CuHg2TlTe4 (Cm)

This crystal was modelled from CuHg2InSe4 (Cm; itself a constructed crystal) by replacing Se by Te, then replacing In by Tl.

Method
We optimised the atoms and lattice with plane-wave r2SCAN in our DFT code, keeping the symmetry. For comparison we relaxed it with PBEsol (our DFT code), the machine-learned potential MACE-MPA-0 and mBEEF (VASP).

Computing times, on virtual CPUs of a shared AMD EPYC server
Method | k-points | One run
r2SCAN (our DFT code) | 6×4×6 | 3.2 min on 1 CPU
r2SCAN (GPAW) | 6×4×6 | not given
PBEsol (our DFT code) | 6×4×6 | 2 min on 1 CPU
r2SCAN+SOC (our DFT code) | 6×4×6 | 2.8 min on 4 CPUs
mBEEF (VASP) | 6×4×6 | not given
HSE06 (our DFT code) | 4×2×4 | 2.8 min on 2 CPUs
HISS (our DFT code) | 4×2×4 | 2.7 min on 2 CPUs
MACE-MPA-0 | n/a | under 1 s on 1 CPU
One run is the wall time to compute the 8-atom cell from scratch, at fixed geometry with those k-points, plus any analysis of its bands, orbitals and charges, which differs between methods. Semilocal runs correct the energies, forces and stresses of HSE06 (our DFT code) and HISS (our DFT code) for a coarse k-mesh, and a single run's time leaves them out.

mBEEF is a meta-GGA that was fitted to molecules, solids and adsorption together.

Properties
Property | r2SCAN | PBEsol | MACE-MPA-0 | mBEEF
Formation energy (eV/atom) | −0.165 | −0.088 | −0.157 | −0.212
Volume per atom (Å³) | 33.40 | 32.42 | 34.63 | 32.84
Bulk modulus (GPa) | n/a | 42 | 35 | n/a
Shear modulus (GPa) | n/a | 14 | 13 | n/a
Debye temperature from elasticity (K) | n/a | 145 | 137 | n/a
Highest TO phonon at Γ (cm⁻¹) | 154 | 171 | 141 | n/a

It has no band gap in r2SCAN.

Stability
At 0 K, r2SCAN finds no imaginary vibration at the zone centre.

Structure
The crystal is monoclinic, Cm (No. 8), with a = 16.860 Å, b = 4.540 Å, c = 7.875 Å, β = 117.6°. Its sites are Cu 2a (0, 0, 0.004); Te 2a (0.0568, 0, 0.373), 2a (0.3040, 0, 0.312), 2a (0.5532, 0, 0.930), 2a (0.8248, 0, 0.830); Tl 2a (0.4973, 0, 0.523); Hg 2a (0.2463, 0, 0.604), 2a (0.7403, 0, 0.061). Tl has 4 Te at 2.89 to 2.94 Å; Cu has 4 Te at 2.60 to 2.62 Å; Hg has 4 Te at 2.78 to 2.88 Å.